Relaxed crystal structures

Cu2Al3SbTe4 (I-4m2), relaxed in r2SCAN:
{"group": "I-4m2", "cell": {"a": 4.277, "c": 30.394}, "sites": [["Sb", "2a", 0, 0, 0], ["Al", "4f", 0, 0.5, 0.0514], ["Te", "4e", 0, 0, 0.3964], ["Cu", "4f", 0, 0.5, 0.849], ["Te", "4e", 0, 0, 0.1982], ["Al", "2c", 0, 0.5, 0.25]]}

Cu2MgAl2Te5 (C2), relaxed in r2SCAN:
{"group": "C2", "cell": {"a": 13.572, "b": 6.124, "c": 9.601, "beta": 134.15}, "sites": [["Mg", "2a", 0, 0, 0], ["Cu", "4c", 0.3993, 0.0207, 0.2034], ["Al", "4c", 0.1968, 0.0232, 0.6023], ["Te", "2b", 0, 0.7614, 0.5], ["Te", "4c", 0.1015, 0.2828, 0.3082], ["Te", "4c", 0.2109, 0.7532, 0.1001]]}

Cu2ZnAl2Te5 (C2), relaxed in r2SCAN:
{"group": "C2", "cell": {"a": 13.503, "b": 6.05, "c": 9.55, "beta": 134.85}, "sites": [["Zn", "2a", 0, 0, 0], ["Cu", "4c", 0.3995, 0.0241, 0.2007], ["Al", "4c", 0.1998, 0.0271, 0.6044], ["Te", "2b", 0, 0.7663, 0.5], ["Te", "4c", 0.0964, 0.2757, 0.2964], ["Te", "4c", 0.2042, 0.7694, 0.0965]]}

KPtCu (Cmcm), relaxed in r2SCAN:
{"group": "Cmcm", "cell": {"a": 6.065, "b": 8.274, "c": 5.862}, "sites": [["Cu", "4a", 0, 0, 0], ["Pt", "4c", 0, 0.2268, 0.25], ["K", "4c", 0, 0.6351, 0.25]]}

Cu2MgAl2Te5 (Cm), relaxed in r2SCAN:
{"group": "Cm", "cell": {"a": 22.7, "b": 4.267, "c": 6.174, "beta": 105.46}, "sites": [["Mg", "2a", 0, 0, 0], ["Al", "2a", 0.6055, 0, 0.6275], ["Cu", "2a", 0.2002, 0, 0.1996], ["Al", "2a", 0.7994, 0, 0.796], ["Cu", "2a", 0.3657, 0, -0.0569], ["Te", "2a", 0.5011, 0, 0.7185], ["Te", "2a", 0.1077, 0, 0.3668], ["Te", "2a", 0.7038, 0, 0.9706], ["Te", "2a", 0.3018, 0, 0.5307], ["Te", "2a", 0.896, 0, 0.1702]]}
